Relaxed crystal structures

MoRe2B (Cmcm), relaxed in r2SCAN:
{"group": "Cmcm", "cell": {"a": 2.997, "b": 9.236, "c": 7.251}, "sites": [["Mo", "4c", 0, 0.0709, 0.25], ["Re", "8f", 0, 0.3616, 0.0556], ["B", "4c", 0, 0.7642, 0.25]]}

Ta3MoB4 (Pmm2), relaxed in r2SCAN:
{"group": "Pmm2", "cell": {"a": 3.26, "b": 3.136, "c": 8.6}, "sites": [["Mo", "1a", 0, 0, 0.146], ["Ta", "1c", 0.5, 0, 0.6447], ["Ta", "1b", 0, 0.5, 0.8572], ["Ta", "1d", 0.5, 0.5, 0.3514], ["B", "1a", 0, 0, 0.438], ["B", "1c", 0.5, 0, 0.9424], ["B", "1b", 0, 0.5, 0.5588], ["B", "1d", 0.5, 0.5, 0.0617]]}

Hf2ReB6 (P6/mmm), relaxed in r2SCAN:
{"group": "P6/mmm", "cell": {"a": 5.302, "c": 3.477}, "sites": [["Re", "1a", 0, 0, 0], ["Hf", "2c", "1/3", "2/3", 0], ["B", "6k", 0.3293, 0, 0.5]]}

Re2Be3B (P63/mmc), relaxed in r2SCAN:
{"group": "P6_3/mmc", "cell": {"a": 4.295, "c": 7.026}, "sites": [["Re", "4f", "1/3", "2/3", 0.0613], ["B", "2a", 0, 0, 0], ["Be", "6h", 0.8342, 0.6684, 0.25]]}

YbReB4 (Cmmm), relaxed in r2SCAN:
{"group": "Cmmm", "cell": {"a": 7.317, "b": 9.371, "c": 3.543}, "sites": [["Yb", "4i", 0, 0.3002, 0], ["Re", "4g", 0.1713, 0, 0], ["B", "4h", 0.3755, 0, 0.5], ["B", "8q", 0.2244, 0.158, 0.5], ["B", "4j", 0, 0.0929, 0.5]]}

CaReB4 (Cmmm), relaxed in r2SCAN:
{"group": "Cmmm", "cell": {"a": 7.387, "b": 9.493, "c": 3.533}, "sites": [["Ca", "4i", 0, 0.301, 0], ["Re", "4g", 0.1666, 0, 0], ["B", "4h", 0.3722, 0, 0.5], ["B", "8q", 0.2237, 0.1575, 0.5], ["B", "4j", 0, 0.0927, 0.5]]}

HfReB4 (Cmmm), relaxed in r2SCAN:
{"group": "Cmmm", "cell": {"a": 7.209, "b": 9.114, "c": 3.508}, "sites": [["Hf", "4i", 0, 0.3025, 0], ["Re", "4g", 0.1854, 0, 0], ["B", "4h", 0.381, 0, 0.5], ["B", "8q", 0.2231, 0.1601, 0.5], ["B", "4j", 0, 0.0948, 0.5]]}

WReB4 (Pmm2), relaxed in r2SCAN:
{"group": "Pmm2", "cell": {"a": 4.61, "b": 2.914, "c": 4.159}, "sites": [["Re", "1a", 0, 0, 0.14], ["W", "1d", 0.5, 0.5, 0.8911], ["B", "2e", 0.1932, 0, 0.6335], ["B", "2f", 0.3045, 0.5, 0.3963]]}
